Relaxed surfaces of KPtAs (P213)

Miller indices refer to the conventional cell with roughly a = 6.8 Å. A slab's termination, or an adsorbate's site, needn't be the most stable one. Unless it was free, the lattice is the bulk crystal's, which may come from another functional.

A (110) slab with H added as an adsorbate (8 As, 1 H, 8 K and 8 Pt atoms), relaxed in RPBE with the first 16 atoms held:
25
Lattice="6.8495 0 0 0 9.6867 0 0 0 25.237" pbc="T T F"
K 0.649 0.532 6.674
K 2.532 6.002 7.604
As 4.513 8.772 7.624
Pt 0.704 3.468 8.305
As 5.712 4.96 8.612
Pt 6.118 7.353 8.713
Pt 2.791 9.605 9.087
As 2.602 2.332 9.155
As 1.069 8.196 10.125
K 5.935 1.2 10.205
Pt 4.182 3.881 10.18
K 0.872 4.865 11.373
K 4.297 7.243 11.364
K 2.51 1.222 12.532
As 4.494 3.913 12.612
Pt 0.758 8.227 12.557
As 5.91 0.031 13.566
Pt 6.169 2.464 13.632
Pt 2.703 4.777 14.034
As 2.317 7.169 14.084
Pt 4.107 8.64 14.714
As 1.074 3.329 15.033
K 6.001 6.12 15.191
K 4.071 1.959 16.149
H 3.826 8.479 16.294

A (110) slab with H added as an adsorbate (8 As, 1 H, 8 K and 8 Pt atoms), relaxed in RPBE with the first 16 atoms held:
25
Lattice="6.8495 0 0 0 9.6867 0 0 0 25.237" pbc="T T F"
K 0.649 0.532 6.674
K 2.532 6.002 7.604
As 4.513 8.772 7.624
Pt 0.704 3.468 8.305
As 5.712 4.96 8.612
Pt 6.118 7.353 8.713
Pt 2.791 9.605 9.087
As 2.602 2.332 9.155
As 1.069 8.196 10.125
K 5.935 1.2 10.205
Pt 4.182 3.881 10.18
K 0.872 4.865 11.373
K 4.297 7.243 11.364
K 2.51 1.222 12.532
As 4.494 3.913 12.612
Pt 0.758 8.227 12.557
Pt 6.173 2.459 13.565
As 6.078 0.061 13.667
Pt 2.739 4.772 14.025
As 2.275 7.158 14.17
Pt 4.112 8.663 14.421
As 0.984 3.411 15.16
K 5.938 6.147 15.156
H 1.673 2.123 15.718
K 4.272 1.955 16.08

A (110) slab with CO added as an adsorbate (8 As, 1 C, 8 K, 1 O and 8 Pt atoms), relaxed in RPBE with the first 16 atoms held:
26
Lattice="6.8495 0 0 0 9.6867 0 0 0 25.237" pbc="T T F"
K 0.649 0.532 6.674
K 2.532 6.002 7.604
As 4.513 8.772 7.624
Pt 0.704 3.468 8.305
As 5.712 4.96 8.612
Pt 6.118 7.353 8.713
Pt 2.791 9.605 9.087
As 2.602 2.332 9.155
As 1.069 8.196 10.125
K 5.935 1.2 10.205
Pt 4.182 3.881 10.18
K 0.872 4.865 11.373
K 4.297 7.243 11.364
K 2.51 1.222 12.532
As 4.494 3.913 12.612
Pt 0.758 8.227 12.557
As 5.841 9.67 13.508
Pt 6.169 2.416 13.604
Pt 2.711 4.788 14.025
As 2.4 7.196 13.991
As 1.063 3.321 14.993
Pt 4.122 8.721 14.994
K 6.12 6.173 15.121
K 4.199 2.294 16.199
C 3.79 8.766 16.828
O 3.617 8.82 17.991

A (110) slab (8 As, 8 K and 8 Pt atoms), relaxed in RPBE with the first 16 atoms held:
24
Lattice="6.8495 0 0 0 9.6867 0 0 0 25.237" pbc="T T F"
K 0.649 0.532 6.674
K 2.532 6.002 7.604
As 4.513 8.772 7.624
Pt 0.704 3.468 8.305
As 5.712 4.96 8.612
Pt 6.118 7.353 8.713
Pt 2.791 9.605 9.087
As 2.602 2.332 9.155
As 1.069 8.196 10.125
K 5.935 1.2 10.205
Pt 4.182 3.881 10.18
K 0.872 4.865 11.373
K 4.297 7.243 11.364
K 2.51 1.222 12.532
As 4.494 3.913 12.612
Pt 0.758 8.227 12.557
As 6.021 0.088 13.576
Pt 6.214 2.502 13.649
Pt 2.694 4.752 14.027
As 2.288 7.147 14.124
Pt 4.128 8.637 14.433
As 1.09 3.33 15.114
K 5.959 6.108 15.138
K 4.069 1.881 16.06
